Relaxed crystal structures

BiS2 (C2/m), relaxed in HSE06+D3:
{"group": "C2/m", "cell": {"a": 15.659, "b": 3.958, "c": 11.05, "beta": 128.06}, "sites": [["Bi", "4i", 0.1003, 0, 0.372], ["Bi", "4i", 0.2079, 0, 0.1142], ["S", "4i", 0.1541, 0, 0.8371], ["S", "4i", 0.2845, 0, 0.651], ["S", "4i", 0.4241, 0, 0.4702], ["S", "4i", 0.4637, 0, 0.0524]]}

Bi4GeS7 (P-3m1), relaxed in HSE06+D3:
{"group": "P-3m1", "cell": {"a": 3.937, "c": 21.248}, "sites": [["Bi", "2d", "1/3", "2/3", 0.157], ["Bi", "2d", "1/3", "2/3", 0.413], ["Ge", "1a", 0, 0, 0], ["S", "1b", 0, 0, 0.5], ["S", "2c", 0, 0, 0.2246], ["S", "2d", "1/3", "2/3", 0.6549], ["S", "2d", "1/3", "2/3", 0.931]]}

Sr2Bi2S5 (P-3m1), relaxed in HSE06+D3:
{"group": "P-3m1", "cell": {"a": 4.077, "c": 15.89}, "sites": [["Sr", "2d", "1/3", "2/3", 0.1106], ["Bi", "2c", 0, 0, 0.3352], ["S", "1a", 0, 0, 0], ["S", "2d", "1/3", "2/3", 0.4201], ["S", "2d", "1/3", "2/3", 0.7802]]}

Bi2Ge2S5 (P-3m1), relaxed in HSE06+D3:
{"group": "P-3m1", "cell": {"a": 3.882, "c": 15.268}, "sites": [["Bi", "2c", 0, 0, 0.3194], ["Ge", "2d", "1/3", "2/3", 0.0983], ["S", "1a", 0, 0, 0], ["S", "2d", "1/3", "2/3", 0.4156], ["S", "2d", "1/3", "2/3", 0.8049]]}

Bi2Ge2S5 (P-3m1), relaxed in r2SCAN:
{"group": "P-3m1", "cell": {"a": 3.943, "c": 16.017}, "sites": [["Bi", "2c", 0, 0, 0.3097], ["Ge", "2d", "1/3", "2/3", 0.0954], ["S", "1a", 0, 0, 0], ["S", "2d", "1/3", "2/3", 0.4017], ["S", "2d", "1/3", "2/3", 0.8107]]}

Sr2Bi2S5 (Pnma), relaxed in HSE06+D3:
{"group": "Pnma", "cell": {"a": 20.087, "b": 4.054, "c": 10.934}, "sites": [["Sr", "4c", 0.3983, 0.25, 0.4939], ["Sr", "4c", 0.2855, 0.25, 0.8134], ["Bi", "4c", 0.6321, 0.25, 0.8863], ["Bi", "4c", 0.5263, 0.25, 0.2015], ["S", "4c", 0.6727, 0.75, 0.741], ["S", "4c", 0.5789, 0.75, 0.053], ["S", "4c", 0.4777, 0.75, 0.3539], ["S", "4c", 0.3662, 0.75, 0.6784], ["S", "4c", 0.2584, 0.75, 0.0086]]}
